Ag2SbOF5 (Imm2)

This crystal was derived from Ag2AsOF5 (Imm2; itself a constructed crystal) by replacing As by Sb.

The geometry is from r2SCAN (our DFT code, 500 eV cutoff) under symmetry constraints. Single-point runs followed with G0W0@r2SCAN (VASP). Values from PBEsol (our DFT code) follow a separate relaxation.

Computing times, on virtual CPUs of a shared Intel Xeon server
Method | k-points | One run
r2SCAN (our DFT code) | 6×6×6 | 3.2 min on 1 CPU
PBEsol (our DFT code) | 6×6×6 | 92 s on 1 CPU
r2SCAN+D3(BJ) (our DFT code) | 6×6×6 | 2 min on 1 CPU
HSE06 (VASP) | 3×3×3 | not given
G0W0@r2SCAN (VASP) | 3×3×3 | not given
evGW0@r2SCAN (VASP) | 3×3×3 | not given
One run is the wall time to compute the 9-atom cell from scratch, at fixed geometry with those k-points, plus any analysis of its bands, orbitals and charges, which differs between methods. Semilocal runs correct the energies, forces and stresses of HSE06 (VASP) for a coarse k-mesh, and a single run's time leaves them out.

A machine-learned potential finds that this structure, once disturbed, distorts and gains at least 5 meV per atom. The G0W0@r2SCAN gap is rough, as its basis and k-mesh aren't fully converged. Spin-orbit coupling is left out of the properties listed below, though the crystal holds Sb.

Property | r2SCAN | G0W0@r2SCAN | PBEsol
Band gap (eV) | 1.75 | 4.50 | 1.16
Formation energy (eV/atom) | −1.722 | n/a | −1.503
Volume per atom (Å³) | 18.79 | n/a | 18.90
Harmonic-mean electron mass (m_e) | 0.536 | n/a | 0.530
Mean electronic permittivity | 2.38 | n/a | n/a
Highest TO phonon at Γ (cm⁻¹) | 755 | n/a | 710

In r2SCAN the gap is nearly direct; the valence edge is mainly Ag d. The self-consistent evGW0@r2SCAN in the program VASP gives a band gap of 4.83 eV.

At 0 K, r2SCAN finds it unstable, with imaginary vibration at the zone centre (down to 39i cm⁻¹).

The crystal is orthorhombic, Imm2 (No. 44), with a = 6.537 Å, b = 7.797 Å, c = 6.635 Å. Its sites are O 2a (0, 0, 0.846); F 2a (0, 0, 0.275), 4c (0.299, 0, 0.541), 4d (0, 0.245, 0.540); Sb 2a (0, 0, 0.565); Ag 4d (0, 0.243, 0.006). Ag has 2 F at 2.41 and 1 O at 2.17 Å; Sb has 5 F at 1.91 to 1.96 and 1 O at 1.86 Å.